Relaxed structures from a DFT study of the gas-phase reaction Hf(CH3O)(MeCp)2(CH3) + Si(NH2)4 → Hf(CH3O)(MeCp)2(NH2) + Si(CH3)(NH2)3; second reactant: a molecular model of an amino group, surface modeled: silicon nitride

They can include metastable forms and fragments. Learned potentials proposed many of the starting structures.

A free molecule (13 C, 19 H, 1 Hf, 1 N and 1 O atoms, singlet), relaxed in ωB97X-D3(BJ):
35
pbc="F F F"
Hf 0.122 -0.015 0.031
C 0.599 3.247 -1.518
H 0.628 2.893 -2.559
H 0.261 4.296 -1.539
H 1.622 3.221 -1.116
C -0.338 2.42 -0.687
C -0.371 2.364 0.728
H 0.32 2.879 1.395
C -1.485 1.566 1.12
H -1.788 1.345 2.143
C -2.127 1.113 -0.052
H -2.987 0.445 -0.095
C -1.407 1.618 -1.167
H -1.638 1.437 -2.217
C 0.012 -3.401 1.178
H -1.083 -3.332 1.217
H 0.345 -4.154 1.911
H 0.285 -3.747 0.171
C 0.643 -2.073 1.473
C 1.87 -1.592 0.956
H 2.504 -2.127 0.248
C 2.135 -0.313 1.524
H 3.001 0.314 1.315
C 1.055 0.014 2.368
H 0.95 0.927 2.952
C 0.119 -1.061 2.317
H -0.825 -1.121 2.861
C -1.607 -1.631 -2.011
H -2.526 -1.013 -2.063
H -1.912 -2.685 -2.151
H -0.967 -1.349 -2.869
O -0.942 -1.472 -0.798
N 1.58 0.304 -1.399
H 1.515 0.909 -2.203
H 2.438 -0.225 -1.466

The products' complex (14 C, 28 H, 1 Hf, 4 N, 1 O and 1 Si atoms, singlet), relaxed in ωB97X-D3(BJ):
49
pbc="F F F"
Hf -1.22 -0.658 -0.286
C 3.8 0.575 2.157
H 2.863 0.195 2.591
H 4.291 1.204 2.918
H 4.459 -0.286 1.963
C -0.132 1.725 -2.827
H -0.265 2.746 -3.221
H -0.3 1.031 -3.664
H 0.909 1.625 -2.486
C -1.105 1.484 -1.71
C -2.413 0.954 -1.839
H -2.85 0.566 -2.76
C -3.056 1.026 -0.574
H -4.065 0.68 -0.347
C -2.136 1.576 0.345
H -2.319 1.761 1.403
C -0.921 1.836 -0.347
H -0.006 2.238 0.09
C -2.551 -3.157 1.883
H -2.622 -3.808 1.001
H -2.425 -3.787 2.779
H -3.502 -2.614 1.974
C -1.399 -2.207 1.746
C -1.346 -0.871 2.213
H -2.151 -0.36 2.743
C -0.055 -0.336 1.921
H 0.302 0.669 2.149
C 0.677 -1.335 1.248
H 1.689 -1.231 0.861
C -0.159 -2.478 1.114
H 0.105 -3.416 0.624
C -3.636 -2.136 -1.759
H -4.243 -3.025 -1.501
H -3.2 -2.309 -2.762
H -4.331 -1.276 -1.842
O -2.65 -1.921 -0.803
N 2.897 0.727 -0.8
H 1.963 0.34 -0.875
H 3.549 0.194 -1.356
Si 3.497 1.538 0.584
N 0.294 -1.088 -1.653
H 0.325 -0.773 -2.611
H 0.873 -1.912 -1.57
N 2.268 2.694 0.996
H 2.039 3.401 0.311
H 2.31 3.112 1.915
N 5.051 2.095 0.081
H 5.739 2.378 0.761
H 5.155 2.61 -0.78
